Relaxed point defects in Ca4CN4 (Pnma)

Each is one defect in a periodic cell, named by the atoms that it adds and removes. Nearby atoms may have rearranged, and its site needn't be the most stable one. Unless it was free, the lattice is the bulk crystal's, which may come from another functional.

One interstitial C atom (C13Ca48N48, charge +4), loosely relaxed in r2SCAN+rVV10:
109
Lattice="0 -10.7188 0 -11.1371 0 0 0 0 -13.7835" pbc="T T T"
Ca -4.288 -9.797 -13.757
Ca -4.281 -6.298 -13.757
Ca -1.418 -2.68 -13.293
N -2.673 -8.05 -13.034
N -2.756 -4.562 -12.971
N -2.767 -0.807 -12.972
Ca -0.892 -9.774 -12.908
Ca -0.917 -6.333 -12.905
N -6.174 -9.82 -12.296
N -10.476 -8.031 -12.253
N -6.161 -6.287 -12.293
N -10.615 -1.275 -12.274
N -10.613 -3.749 -12.178
N -6.018 -2.698 -12.214
C -10.563 -2.51 -12.167
Ca -8.613 -9.736 -11.792
C -2.743 -8.049 -11.784
Ca -8.571 -6.417 -11.78
C -2.735 -4.517 -11.722
Ca -8.181 -2.711 -11.683
C -2.739 -0.849 -11.723
Ca -5.622 -8.058 -10.769
Ca -5.521 -4.539 -10.778
Ca -5.534 -0.847 -10.78
N -2.756 -8.045 -10.563
N -2.685 -4.479 -10.504
N -2.681 -0.888 -10.505
N -8.329 -4.569 -10.236
N -8.334 -0.864 -10.227
N -8.094 -8.082 -10.107
Ca -0.226 -8.041 -9.839
Ca -0.241 -4.438 -9.733
Ca -0.248 -0.904 -9.725
C -8.368 -4.51 -9.005
C -8.368 -0.881 -8.995
C -8.26 -8.055 -8.892
Ca -3.301 -9.815 -8.758
Ca -3.302 -6.271 -8.759
Ca -3.321 -2.68 -8.761
N -0.633 -9.831 -8.352
N -4.947 -8.042 -8.371
N -0.635 -6.244 -8.357
N -4.968 -4.466 -8.396
N -4.97 -0.897 -8.398
N -0.615 -2.678 -8.319
Ca -6.471 -9.829 -7.804
Ca -6.47 -6.255 -7.804
N -8.361 -4.462 -7.772
Ca -6.489 -2.683 -7.803
N -8.358 -0.893 -7.761
N -8.332 -8.034 -7.657
Ca -9.873 -9.82 -6.933
Ca -9.874 -6.255 -6.935
Ca -9.846 -2.679 -6.919
Ca -1.252 -8.039 -6.788
Ca -1.249 -4.473 -6.755
Ca -1.251 -0.887 -6.754
N -2.915 -9.834 -6.205
N -2.914 -6.245 -6.202
N -2.921 -2.681 -6.236
Ca -4.765 -8.041 -5.993
Ca -4.783 -4.472 -5.99
Ca -4.786 -0.892 -5.992
N -6.278 -9.826 -5.367
N -10.515 -8.036 -5.359
N -6.28 -6.253 -5.363
N -6.306 -2.683 -5.368
N -10.484 -4.476 -5.333
N -10.488 -0.885 -5.331
C -2.837 -9.808 -4.969
C -2.83 -6.273 -4.966
C -2.874 -2.682 -4.998
Ca -7.891 -8.04 -4.873
Ca -7.882 -4.474 -4.817
Ca -7.882 -0.887 -4.825
Ca -10.969 -9.791 -3.905
Ca -10.968 -6.281 -3.901
Ca -10.991 -2.682 -3.949
N -2.875 -2.684 -3.77
N -2.802 -9.776 -3.742
N -2.788 -6.309 -3.739
N -8.479 -9.814 -3.054
Ca -5.358 -9.814 -3.052
Ca -5.353 -6.274 -3.051
Ca -5.374 -2.684 -3.055
N -8.48 -6.26 -3.035
N -8.501 -2.676 -2.955
Ca -2.37 -4.52 -2.136
Ca -2.372 -0.843 -2.142
Ca -2.297 -8.043 -1.995
C -8.433 -9.853 -1.832
C -8.436 -6.22 -1.813
C -8.393 -2.682 -1.733
N -4.885 -4.478 -1.551
N -0.707 -2.679 -1.584
N -4.89 -0.893 -1.552
N -4.902 -8.044 -1.538
N -0.649 -9.858 -1.429
N -0.648 -6.208 -1.406
Ca -10.315 -4.42 -1.113
Ca -10.311 -0.922 -1.14
Ca -10.251 -8.036 -0.906
N -8.483 -9.894 -0.583
N -8.485 -6.182 -0.564
N -8.418 -2.688 -0.485
Ca -6.769 -8.052 -0.131
Ca -6.723 -4.525 -0.099
Ca -6.734 -0.849 -0.102
Ca -4.344 -2.685 -0.004

One interstitial C atom (C13Ca48N48, charge +3, atomic moments summing to 0.5 μB), relaxed in r2SCAN+rVV10:
109
Lattice="0 -10.7188 0 -11.1371 0 0 0 0 -13.7835" pbc="T T T"
Ca -4.275 -9.797 -13.757
Ca -4.276 -6.286 -13.757
Ca -1.336 -2.681 -13.292
N -2.652 -8.04 -13.046
N -2.775 -4.534 -12.979
N -2.775 -0.83 -12.979
Ca -0.881 -9.818 -12.867
Ca -0.882 -6.263 -12.866
N -6.163 -9.803 -12.306
N -6.163 -6.278 -12.308
N -10.713 -3.921 -12.251
N -10.714 -1.44 -12.252
N -10.466 -8.039 -12.247
N -6.047 -2.681 -12.244
Ca -8.613 -9.711 -11.79
C -2.731 -8.039 -11.799
Ca -8.611 -6.373 -11.788
C -10.655 -2.68 -11.807
C -2.761 -4.496 -11.731
Ca -8.262 -2.682 -11.717
C -2.76 -0.865 -11.731
Ca -5.624 -8.04 -10.782
Ca -5.56 -4.515 -10.785
Ca -5.559 -0.846 -10.784
N -2.755 -8.037 -10.576
N -2.718 -4.469 -10.511
N -2.717 -0.889 -10.512
N -8.225 -4.545 -10.239
N -8.226 -0.822 -10.24
N -8.094 -8.043 -10.114
Ca -0.232 -8.04 -9.846
Ca -0.245 -4.391 -9.764
Ca -0.246 -0.965 -9.766
C -8.325 -4.499 -9.013
C -8.326 -0.861 -9.013
C -8.259 -8.039 -8.898
Ca -3.296 -9.821 -8.777
Ca -3.296 -6.256 -8.778
Ca -3.321 -2.677 -8.762
N -0.634 -9.835 -8.369
N -4.944 -8.037 -8.38
N -0.636 -6.241 -8.368
N -4.971 -4.464 -8.392
N -4.973 -0.892 -8.392
N -0.649 -2.678 -8.272
Ca -6.466 -9.826 -7.814
Ca -6.466 -6.249 -7.816
N -8.365 -4.463 -7.779
Ca -6.491 -2.678 -7.812
N -8.364 -0.892 -7.779
N -8.331 -8.036 -7.663
Ca -9.879 -9.826 -6.95
Ca -9.88 -6.248 -6.95
Ca -9.853 -2.677 -6.932
Ca -1.245 -8.039 -6.798
Ca -1.25 -4.466 -6.757
Ca -1.251 -0.889 -6.758
N -2.912 -9.824 -6.202
N -2.912 -6.248 -6.202
N -2.932 -2.677 -6.227
Ca -4.762 -8.038 -6.002
Ca -4.78 -4.466 -5.997
Ca -4.781 -0.889 -5.998
N -6.273 -9.822 -5.37
N -10.507 -8.038 -5.357
N -6.275 -6.253 -5.37
N -6.304 -2.678 -5.383
N -10.467 -4.479 -5.337
N -10.468 -0.877 -5.337
C -2.83 -9.802 -4.966
C -2.829 -6.275 -4.965
C -2.9 -2.68 -4.988
Ca -7.885 -8.039 -4.874
Ca -7.877 -4.473 -4.828
Ca -7.876 -0.882 -4.829
Ca -10.949 -9.802 -3.89
Ca -10.949 -6.274 -3.893
Ca -10.939 -2.679 -3.934
N -2.927 -2.683 -3.761
N -2.79 -9.774 -3.738
N -2.789 -6.308 -3.738
N -8.461 -9.805 -3.049
Ca -5.349 -9.81 -3.047
N -8.46 -6.264 -3.049
Ca -5.349 -6.269 -3.046
N -8.45 -2.676 -2.987
Ca -5.394 -2.68 -3.049
Ca -2.356 -4.51 -2.139
Ca -2.356 -0.851 -2.139
Ca -2.28 -8.041 -1.97
C -8.435 -9.854 -1.826
C -8.435 -6.224 -1.826
C -8.38 -2.68 -1.763
N -4.896 -4.475 -1.552
N -0.697 -2.681 -1.638
N -4.896 -0.886 -1.554
N -4.9 -8.04 -1.535
N -0.651 -9.866 -1.405
N -0.651 -6.215 -1.405
Ca -10.321 -4.414 -1.049
Ca -10.32 -0.947 -1.05
Ca -10.265 -8.042 -0.88
N -8.488 -9.897 -0.578
N -8.488 -6.188 -0.578
N -8.422 -2.684 -0.515
Ca -6.773 -8.043 -0.131
Ca -6.731 -4.513 -0.102
Ca -6.732 -0.848 -0.102
Ca -4.332 -2.681 0.001

N in place of one Ca atom (C12Ca47N49, charge +1), loosely relaxed in r2SCAN+rVV10:
108
Lattice="0 -10.7188 0 -11.1371 0 0 0 0 -13.7835" pbc="T T T"
Ca -4.306 -9.833 -13.668
Ca -4.339 -6.26 -13.679
Ca -4.34 -2.685 -13.683
N -2.77 -4.475 -13.001
Ca -0.902 -6.26 -12.866
Ca -0.901 -2.683 -12.868
N -2.786 -0.916 -12.863
Ca -0.926 -9.831 -12.84
N -2.791 -8.033 -12.831
N -6.263 -9.834 -12.372
N -10.555 -8.039 -12.277
N -6.251 -6.284 -12.265
N -10.516 -4.472 -12.294
N -6.254 -2.671 -12.274
N -10.55 -0.904 -12.281
Ca -8.936 -9.831 -11.86
Ca -8.876 -6.268 -11.854
Ca -8.877 -2.678 -11.86
C -2.694 -4.463 -11.766
C -2.782 -8.019 -11.595
C -2.761 -0.915 -11.626
Ca -5.968 -8.174 -10.782
Ca -5.829 -4.471 -10.814
Ca -5.976 -0.79 -10.793
N -2.533 -4.448 -10.55
N -2.713 -8.004 -10.367
N -2.669 -0.912 -10.4
N -8.4 -8.058 -10.06
N -8.351 -4.47 -10.078
N -8.405 -0.891 -10.061
Ca -0.039 -8.012 -9.861
Ca -0.07 -4.46 -9.875
Ca -0.04 -0.915 -9.866
N -5.495 -9.871 -8.933
Ca -3.055 -6.133 -8.869
C -8.323 -4.464 -8.854
Ca -3.078 -2.762 -8.871
Ca -2.921 -9.832 -8.824
C -8.324 -8.032 -8.829
C -8.326 -0.902 -8.83
N -5.073 -0.333 -8.463
N -0.543 -9.825 -8.377
N -5.098 -8.701 -8.444
N -0.612 -6.219 -8.363
N -4.904 -4.466 -8.439
N -0.618 -2.7 -8.357
Ca -6.482 -6.239 -7.791
Ca -6.473 -2.678 -7.795
N -8.254 -7.954 -7.597
N -8.24 -4.459 -7.61
N -8.254 -0.968 -7.597
Ca -9.745 -9.82 -6.971
Ca -9.853 -6.24 -6.915
Ca -9.852 -2.685 -6.915
Ca -1.175 -8.043 -6.78
Ca -1.174 -0.884 -6.773
Ca -1.219 -4.459 -6.737
N -2.951 -6.361 -6.321
N -2.951 -2.566 -6.312
N -2.872 -9.822 -6.244
Ca -4.898 -8.217 -6.044
Ca -4.707 -4.465 -5.997
Ca -4.89 -0.718 -6.035
N -6.217 -6.272 -5.493
N -6.216 -2.655 -5.491
N -10.482 -8.033 -5.359
N -10.479 -0.894 -5.361
N -10.483 -4.465 -5.343
C -2.899 -6.327 -5.075
C -2.899 -2.607 -5.067
N -6.188 -9.825 -5.036
C -2.799 -9.826 -5
Ca -7.861 -8.067 -4.873
Ca -7.812 -4.463 -4.92
Ca -7.861 -0.86 -4.871
Ca -10.993 -9.823 -3.892
N -2.89 -6.256 -3.851
N -2.758 -9.832 -3.777
Ca -10.894 -6.261 -3.848
Ca -10.893 -2.672 -3.848
N -2.892 -2.681 -3.842
N -8.635 -9.82 -3.153
N -8.346 -6.247 -3.18
N -8.346 -2.678 -3.181
Ca -5.361 -6.286 -3.014
Ca -5.364 -2.656 -3.016
Ca -5.236 -9.828 -2.928
Ca -2.301 -8.031 -2.028
C -8.387 -6.258 -1.953
Ca -2.311 -4.469 -2.036
C -8.388 -2.681 -1.954
Ca -2.299 -0.912 -2.015
C -8.514 -9.826 -1.937
N -4.861 -8.008 -1.472
N -0.693 -6.261 -1.512
N -4.957 -4.471 -1.54
N -0.69 -2.683 -1.513
N -4.867 -0.934 -1.477
N -0.737 -9.828 -1.447
Ca -10.334 -8.06 -0.886
Ca -10.323 -4.472 -0.888
Ca -10.335 -0.882 -0.886
N -8.472 -9.831 -0.692
N -8.47 -6.266 -0.714
N -8.47 -2.684 -0.714
Ca -6.817 -8.052 -0.115
Ca -6.835 -4.477 -0.091
Ca -6.814 -0.894 -0.121

N in place of one Ca atom (C12Ca47N49, charge +3), relaxed in r2SCAN+rVV10:
108
Lattice="0 -10.7188 0 -11.1371 0 0 0 0 -13.7835" pbc="T T T"
Ca -4.301 -9.828 -13.576
Ca -4.319 -6.27 -13.636
Ca -4.321 -2.668 -13.634
N -2.716 -4.469 -13.073
Ca -0.878 -9.828 -12.908
Ca -0.86 -6.274 -12.905
Ca -0.863 -2.664 -12.904
N -2.721 -8.039 -12.752
N -2.722 -0.897 -12.752
N -6.31 -9.829 -12.283
N -10.489 -8.06 -12.33
N -10.473 -4.468 -12.321
N -10.486 -0.878 -12.33
N -6.251 -6.285 -12.225
N -6.252 -2.653 -12.222
Ca -8.878 -9.827 -11.783
Ca -8.852 -6.257 -11.845
C -2.674 -4.47 -11.836
Ca -8.851 -2.683 -11.845
C -3.01 -8.015 -11.55
C -3.01 -0.923 -11.55
Ca -5.827 -4.472 -10.759
Ca -5.929 -8.114 -10.731
Ca -5.927 -0.821 -10.735
N -2.552 -4.471 -10.615
N -3.321 -7.995 -10.358
N -3.322 -0.945 -10.358
N -8.387 -8.05 -10.053
N -8.386 -0.888 -10.053
N -8.345 -4.469 -10.016
Ca -11.116 -8.031 -9.906
Ca -0.059 -4.467 -9.947
Ca -11.117 -0.908 -9.908
Ca -3.048 -6.105 -8.892
Ca -3.044 -2.835 -8.892
Ca -3.274 -9.828 -8.806
C -8.337 -7.985 -8.824
C -8.28 -4.468 -8.793
C -8.337 -0.952 -8.824
N -0.563 -9.83 -8.469
N -0.637 -6.239 -8.452
N -0.636 -2.697 -8.451
N -4.867 -4.468 -8.381
N -5.324 -8.655 -8.045
N -5.324 -0.282 -8.045
Ca -6.42 -6.295 -7.713
Ca -6.42 -2.643 -7.709
N -8.308 -7.882 -7.595
N -8.308 -1.055 -7.594
N -8.18 -4.468 -7.548
N -5.665 -9.828 -7.441
Ca -9.744 -9.826 -7.075
Ca -9.904 -6.201 -6.986
Ca -9.902 -2.737 -6.987
Ca -1.147 -8.07 -6.865
Ca -1.149 -0.868 -6.864
Ca -1.223 -4.469 -6.795
N -2.82 -9.828 -6.287
N -2.857 -6.321 -6.289
N -2.856 -2.616 -6.288
N -6.179 -9.828 -6.169
Ca -4.664 -4.467 -5.939
Ca -4.683 -8.008 -5.823
Ca -4.682 -0.929 -5.822
N -10.441 -8.051 -5.408
N -6.157 -6.276 -5.377
N -10.516 -4.468 -5.395
N -6.158 -2.66 -5.38
N -10.44 -0.885 -5.409
Ca -7.904 -7.965 -5.093
Ca -7.901 -0.972 -5.09
C -2.907 -9.828 -5.049
C -2.822 -6.284 -5.039
C -2.822 -2.653 -5.039
Ca -7.844 -4.466 -4.905
Ca -10.809 -9.826 -3.931
Ca -10.922 -6.263 -3.895
Ca -10.923 -2.676 -3.896
N -3.133 -9.828 -3.843
N -2.893 -6.251 -3.818
N -2.894 -2.686 -3.818
N -7.865 -9.827 -3.48
N -8.413 -6.293 -3.254
N -8.414 -2.64 -3.253
Ca -5.393 -6.249 -2.924
Ca -5.393 -2.69 -2.929
Ca -5.346 -9.827 -2.797
C -8.14 -9.828 -2.276
Ca -2.279 -8.036 -2.067
Ca -2.28 -0.904 -2.068
C -8.388 -6.271 -2.026
Ca -2.284 -4.466 -1.976
C -8.389 -2.665 -2.025
N -0.681 -9.83 -1.591
N -0.669 -6.27 -1.537
N -4.957 -4.47 -1.473
N -0.667 -2.666 -1.536
N -4.871 -8.052 -1.43
N -4.871 -0.885 -1.43
N -8.388 -9.829 -1.065
Ca -10.285 -8.048 -0.938
Ca -10.285 -4.469 -0.921
Ca -10.285 -0.889 -0.937
N -8.412 -6.256 -0.784
N -8.414 -2.682 -0.784
Ca -6.843 -8.045 -0.063
Ca -6.84 -0.895 -0.063
Ca -6.845 -4.468 -0.049

N in place of one Ca atom (C12Ca47N49, charge -1, atomic moments summing to 1.2 μB), relaxed in r2SCAN+rVV10:
108
Lattice="0 -10.7188 0 -11.1371 0 0 0 0 -13.7835" pbc="T T T"
Ca -4.32 -6.273 -13.689
Ca -4.322 -2.684 -13.69
Ca -4.307 -9.838 -13.591
N -2.669 -8.035 -13.09
N -2.672 -4.479 -13.145
N -2.67 -0.922 -13.09
Ca -0.807 -9.84 -12.87
Ca -0.813 -6.279 -12.883
Ca -0.813 -2.676 -12.885
N -6.238 -9.835 -12.256
N -10.433 -8.054 -12.335
N -6.212 -6.265 -12.261
N -10.465 -4.478 -12.282
N -6.21 -2.692 -12.258
N -10.433 -0.902 -12.334
C -2.72 -4.476 -11.904
Ca -8.844 -9.84 -11.77
C -2.626 -8.06 -11.844
Ca -8.837 -6.264 -11.801
Ca -8.835 -2.691 -11.8
C -2.626 -0.889 -11.843
Ca -5.745 -4.479 -10.776
Ca -5.923 -8.076 -10.688
N -2.711 -4.473 -10.679
Ca -5.927 -0.877 -10.691
N -2.504 -8.094 -10.63
N -2.503 -0.847 -10.629
N -8.371 -8.045 -10.048
N -8.254 -4.484 -10.028
N -8.37 -0.914 -10.047
Ca -0.104 -8.054 -9.873
Ca -0.215 -4.47 -9.901
Ca -0.103 -0.896 -9.87
Ca -3.435 -9.83 -8.947
Ca -3.261 -6.245 -8.941
Ca -3.257 -2.698 -8.943
C -8.365 -7.973 -8.815
C -8.327 -4.475 -8.803
C -8.365 -0.972 -8.814
N -4.813 -1.047 -8.551
N -4.816 -7.897 -8.549
N -0.495 -9.83 -8.362
N -0.666 -6.243 -8.424
N -4.924 -4.468 -8.4
N -0.664 -2.701 -8.422
Ca -6.442 -6.249 -7.868
Ca -6.446 -2.691 -7.866
N -8.362 -7.852 -7.591
N -8.315 -4.468 -7.561
N -8.36 -1.081 -7.588
Ca -9.738 -9.83 -6.969
Ca -9.983 -6.208 -6.954
Ca -9.981 -2.727 -6.955
Ca -1.264 -8.086 -6.87
Ca -1.262 -0.855 -6.872
Ca -1.352 -4.469 -6.839
Ca -4.833 -8.083 -6.272
Ca -4.836 -0.856 -6.275
N -2.989 -9.829 -6.2
N -2.911 -6.325 -6.156
N -2.911 -2.613 -6.155
N -6.793 -9.826 -5.966
Ca -4.718 -4.47 -6.03
N -10.544 -8.02 -5.382
N -6.23 -6.28 -5.423
N -10.645 -4.469 -5.386
N -6.228 -2.658 -5.421
N -10.546 -0.919 -5.379
C -2.865 -9.831 -4.96
Ca -8.009 -7.926 -4.951
Ca -7.827 -4.467 -4.965
Ca -8.01 -1.01 -4.955
N -6.059 -9.827 -4.932
C -2.851 -6.31 -4.915
C -2.852 -2.633 -4.915
Ca -10.997 -9.83 -3.928
Ca -11.038 -6.255 -3.896
Ca -11.036 -2.687 -3.896
N -2.744 -9.833 -3.739
N -2.814 -6.271 -3.688
N -2.816 -2.678 -3.687
N -8.516 -9.821 -3.323
N -8.505 -6.216 -3.237
N -8.503 -2.71 -3.236
Ca -5.309 -6.293 -3.026
Ca -5.309 -2.659 -3.024
Ca -5.133 -9.83 -2.843
C -8.392 -9.831 -2.105
C -8.407 -6.241 -2.016
C -8.406 -2.706 -2.015
Ca -2.226 -8.043 -1.919
Ca -2.27 -4.476 -1.949
Ca -2.219 -0.91 -1.915
N -0.607 -9.834 -1.492
N -0.613 -6.261 -1.49
N -4.941 -4.477 -1.532
N -0.612 -2.698 -1.492
N -4.887 -8.033 -1.443
N -4.889 -0.916 -1.445
N -8.34 -9.84 -0.862
Ca -10.22 -8.058 -0.933
Ca -10.247 -4.479 -0.915
Ca -10.223 -0.9 -0.932
N -8.38 -6.262 -0.774
N -8.38 -2.701 -0.773
Ca -6.804 -8.059 -0.056
Ca -6.804 -4.478 -0.076
Ca -6.807 -0.9 -0.052

N in place of one Ca atom (C12Ca47N49, charge -3), loosely relaxed in r2SCAN+rVV10:
108
Lattice="0 -10.7188 0 -11.1371 0 0 0 0 -13.7835" pbc="T T T"
Ca -4.284 -6.255 -13.702
Ca -4.285 -2.689 -13.704
Ca -4.233 -9.831 -13.623
N -2.678 -4.471 -13.11
N -2.702 -8 -12.977
N -2.701 -0.941 -12.977
Ca -0.835 -6.272 -12.871
Ca -0.837 -2.672 -12.872
Ca -0.844 -9.831 -12.835
N -10.472 -8.046 -12.355
N -10.473 -0.898 -12.356
N -6.147 -9.831 -12.324
N -6.175 -6.249 -12.296
N -10.476 -4.471 -12.298
N -6.174 -2.695 -12.296
Ca -8.848 -9.832 -11.894
Ca -8.839 -6.258 -11.87
C -2.719 -4.473 -11.867
Ca -8.837 -2.684 -11.871
C -2.611 -8.051 -11.734
C -2.61 -0.895 -11.733
Ca -5.74 -4.472 -10.783
Ca -5.906 -8.082 -10.729
Ca -5.91 -0.863 -10.729
N -2.7 -4.477 -10.642
N -2.44 -8.116 -10.528
N -2.438 -0.836 -10.527
N -8.331 -8.067 -10.236
N -8.332 -0.873 -10.235
N -8.26 -4.47 -10.064
Ca -0.18 -4.475 -9.884
Ca -0.038 -8.059 -9.833
Ca -0.037 -0.891 -9.83
C -8.368 -7.946 -9.008
C -8.367 -1.001 -9.008
Ca -3.495 -9.833 -8.898
Ca -3.273 -6.268 -8.867
Ca -3.277 -2.687 -8.867
C -8.33 -4.474 -8.836
N -4.864 -7.903 -8.598
N -4.865 -1.046 -8.599
N -0.614 -6.244 -8.404
N -4.938 -4.481 -8.411
N -0.615 -2.708 -8.403
N -0.377 -9.832 -8.329
Ca -6.454 -2.69 -7.85
N -8.421 -7.793 -7.794
Ca -6.457 -6.267 -7.848
N -8.42 -1.16 -7.794
N -8.321 -4.477 -7.597
Ca -9.52 -9.835 -6.933
Ca -1.216 -8.116 -6.871
Ca -9.933 -6.241 -6.909
Ca -9.934 -2.711 -6.909
Ca -1.212 -0.834 -6.874
Ca -1.304 -4.477 -6.84
N -3.034 -9.836 -6.271
Ca -5.112 -8.272 -6.271
Ca -5.112 -0.677 -6.27
N -2.903 -6.319 -6.219
N -2.902 -2.632 -6.219
N -6.972 -9.835 -5.95
Ca -4.726 -4.474 -6.035
N -10.536 -8.026 -5.357
N -6.25 -6.261 -5.424
N -10.612 -4.477 -5.358
N -6.25 -2.688 -5.424
N -10.535 -0.923 -5.356
C -2.883 -9.833 -5.034
C -2.843 -6.309 -4.984
C -2.843 -2.637 -4.984
Ca -7.814 -4.474 -4.945
Ca -7.912 -8.05 -4.767
Ca -7.91 -0.902 -4.767
N -6.186 -9.835 -4.742
Ca -11.069 -9.832 -3.95
Ca -11.02 -6.264 -3.89
Ca -11.02 -2.687 -3.892
N -2.656 -9.83 -3.824
N -2.798 -6.264 -3.752
N -2.798 -2.677 -3.752
N -8.502 -6.199 -3.159
N -8.503 -2.75 -3.159
N -8.788 -9.837 -3.115
Ca -5.277 -6.318 -3.072
Ca -5.279 -2.623 -3.071
Ca -5.043 -9.834 -2.92
Ca -2.241 -8.034 -1.968
Ca -2.277 -4.471 -2
Ca -2.238 -0.91 -1.967
C -8.508 -9.833 -1.929
C -8.412 -6.236 -1.939
C -8.413 -2.709 -1.94
N -4.903 -4.472 -1.574
N -0.639 -6.256 -1.487
N -0.639 -2.689 -1.488
N -0.691 -9.83 -1.432
N -4.803 -8.011 -1.45
N -4.799 -0.932 -1.447
Ca -10.274 -8.06 -0.934
Ca -10.279 -4.472 -0.918
Ca -10.275 -0.885 -0.937
N -8.356 -9.83 -0.694
N -8.4 -6.263 -0.695
N -8.401 -2.678 -0.696
Ca -6.736 -8.054 -0.085
Ca -6.766 -4.471 -0.098
Ca -6.737 -0.892 -0.087

N in place of one Ca atom (C12Ca47N49, charge -5), loosely relaxed in r2SCAN+rVV10:
108
Lattice="0 -10.7188 0 -11.1371 0 0 0 0 -13.7835" pbc="T T T"
Ca -4.331 -2.698 -13.702
Ca -4.312 -6.357 -13.643
Ca -4.301 -9.78 -13.418
N -2.688 -8.084 -13.119
N -2.693 -4.506 -13.147
N -2.696 -0.964 -13.072
Ca -0.863 -9.792 -12.794
Ca -0.823 -2.695 -12.83
Ca -0.922 -6.426 -12.711
N -10.341 -8.07 -12.379
N -6.418 -9.869 -12.29
N -6.252 -6.255 -12.272
N -6.242 -2.697 -12.286
N -10.43 -0.932 -12.318
N -10.48 -4.495 -12.22
C -2.721 -4.429 -11.91
Ca -8.841 -9.843 -11.753
C -2.906 -8.332 -11.785
Ca -8.821 -6.279 -11.806
Ca -8.828 -2.709 -11.825
C -2.565 -0.965 -11.836
Ca -5.862 -8.102 -10.766
N -2.2 -7.781 -10.8
Ca -5.768 -4.463 -10.789
N -2.682 -4.338 -10.69
Ca -5.985 -0.871 -10.716
N -2.312 -1.011 -10.643
N -8.315 -8.026 -10.072
N -8.385 -0.957 -10.052
N -8.243 -4.471 -10.011
Ca -0.075 -7.991 -9.865
Ca -0.187 -4.463 -9.859
Ca -0.008 -0.915 -9.841
Ca -3.331 -9.698 -9.358
Ca -3.172 -6.26 -9.085
Ca -3.25 -2.67 -8.922
C -8.354 -7.949 -8.84
C -8.315 -4.461 -8.783
C -8.385 -0.999 -8.815
N -4.747 -7.864 -8.652
N -4.787 -1.008 -8.682
N -4.92 -4.449 -8.454
N -0.49 -9.817 -8.404
N -0.628 -6.201 -8.369
N -0.613 -2.697 -8.386
Ca -6.385 -6.276 -7.893
Ca -6.406 -2.655 -7.862
N -8.387 -7.826 -7.619
N -8.391 -1.087 -7.592
N -8.313 -4.452 -7.545
Ca -9.731 -9.807 -6.898
Ca -1.334 -8.075 -6.896
Ca -9.969 -6.228 -6.871
Ca -9.983 -2.692 -6.857
Ca -1.317 -0.816 -6.898
Ca -1.33 -4.467 -6.817
Ca -4.945 -8.254 -6.309
Ca -4.96 -0.629 -6.339
N -2.912 -2.615 -6.188
N -2.937 -9.814 -6.062
N -2.878 -6.28 -6.095
Ca -4.695 -4.479 -6.083
N -6.764 -9.817 -6.029
N -6.197 -6.243 -5.485
N -6.193 -2.679 -5.475
N -10.664 -8.027 -5.405
N -10.671 -0.904 -5.38
N -10.643 -4.462 -5.332
Ca -7.769 -4.46 -4.992
C -2.837 -2.632 -4.952
Ca -7.806 -8.053 -4.946
C -2.847 -6.305 -4.856
Ca -7.807 -0.861 -4.931
N -6.07 -9.818 -4.77
C -2.861 -9.821 -4.821
Ca -0.001 -9.82 -3.937
Ca -11.044 -6.28 -3.881
Ca -11.036 -2.669 -3.869
N -2.777 -2.684 -3.722
N -2.701 -9.827 -3.603
N -2.829 -6.302 -3.626
N -8.79 -9.793 -3.378
N -8.456 -6.228 -3.275
N -8.467 -2.678 -3.239
Ca -5.266 -2.617 -3.074
Ca -5.304 -6.334 -3.044
Ca -5.102 -9.827 -2.835
C -8.524 -9.843 -2.192
C -8.404 -6.231 -2.053
C -8.415 -2.714 -2.016
Ca -2.271 -4.506 -1.928
Ca -2.243 -0.905 -1.851
Ca -2.239 -8.07 -1.75
N -4.927 -4.468 -1.567
N -0.598 -6.28 -1.487
N -0.608 -9.862 -1.418
N -4.983 -8.006 -1.407
N -0.628 -2.711 -1.449
N -4.852 -0.954 -1.424
N -8.345 -9.884 -0.961
Ca -10.236 -8.071 -0.932
Ca -10.248 -0.893 -0.894
N -8.405 -6.235 -0.808
Ca -10.304 -4.53 -0.83
N -8.414 -2.74 -0.771
Ca -6.891 -8.085 -0.099
Ca -6.788 -4.502 -0.117
Ca -6.817 -0.892 -0.124
